Relaxed crystal structures

SrVH2O (I4/mcm), relaxed in r2SCAN:
{"group": "I4/mcm", "cell": {"a": 5.207, "c": 8.353}, "sites": [["Sr", "4b", 0, 0.5, 0.25], ["V", "4c", 0, 0, 0], ["O", "4a", 0, 0, 0.25], ["H", "8h", 0.2387, 0.7387, 0]]}

SrVHO2 (P4/mmm), relaxed in r2SCAN:
{"group": "P4/mmm", "cell": {"a": 3.929, "c": 3.66}, "sites": [["Sr", "1d", 0.5, 0.5, 0.5], ["V", "1a", 0, 0, 0], ["O", "2f", 0, 0.5, 0], ["H", "1b", 0, 0, 0.5]]}

Sr3V2H2O5 (Immm), relaxed in r2SCAN:
{"group": "Immm", "cell": {"a": 3.908, "b": 3.66, "c": 20.593}, "sites": [["Sr", "2c", 0.5, 0.5, 0], ["Sr", "4i", 0, 0, 0.3139], ["V", "4i", 0, 0, 0.0965], ["O", "2a", 0, 0, 0], ["O", "4i", 0, 0, 0.1929], ["O", "4j", 0.5, 0, 0.0951], ["H", "4j", 0.5, 0, 0.4036]]}

V5O6 (C2/m), relaxed in r2SCAN:
{"group": "C2/m", "cell": {"a": 5.094, "b": 8.888, "c": 5.103, "beta": 107.98}, "sites": [["V", "4g", 0, 0.1736, 0], ["V", "2c", 0, 0, 0.5], ["V", "4h", 0, 0.6488, 0.5], ["O", "4i", 0.2276, 0, 0.2333], ["O", "8j", 0.2695, 0.3236, 0.268]]}

Sr2V2O5 (P4/mmm), relaxed in r2SCAN:
{"group": "P4/mmm", "cell": {"a": 3.864, "c": 7.597}, "sites": [["Sr", "1c", 0.5, 0.5, 0], ["Sr", "1d", 0.5, 0.5, 0.5], ["V", "2g", 0, 0, 0.252], ["O", "1a", 0, 0, 0], ["O", "4i", 0, 0.5, 0.2725]]}

VO2 (Imma), relaxed in r2SCAN:
{"group": "Imma", "cell": {"a": 3.571, "b": 3.838, "c": 9.581}, "sites": [["V", "4e", 0, 0.25, 0.1159], ["O", "4e", 0, 0.25, 0.3354], ["O", "4e", 0, 0.25, 0.9231]]}

VO (C2/m), relaxed in r2SCAN:
{"group": "C2/m", "cell": {"a": 8.974, "b": 4.085, "c": 5.847, "beta": 108.12}, "sites": [["V", "2c", 0, 0, 0.5], ["V", "4i", 0.3383, 0, 0.1708], ["V", "4i", 0.3629, 0, 0.6619], ["O", "2b", 0, 0.5, 0], ["O", "4i", 0.1748, 0, 0.3484], ["O", "4i", 0.1831, 0, 0.8196]]}

Sr2VH2O2 (I4/mmm), relaxed in r2SCAN:
{"group": "I4/mmm", "cell": {"a": 4.067, "c": 12.415}, "sites": [["Sr", "4e", 0, 0, 0.3755], ["V", "2a", 0, 0, 0], ["O", "4c", 0, 0.5, 0], ["H", "4e", 0, 0, 0.1659]]}
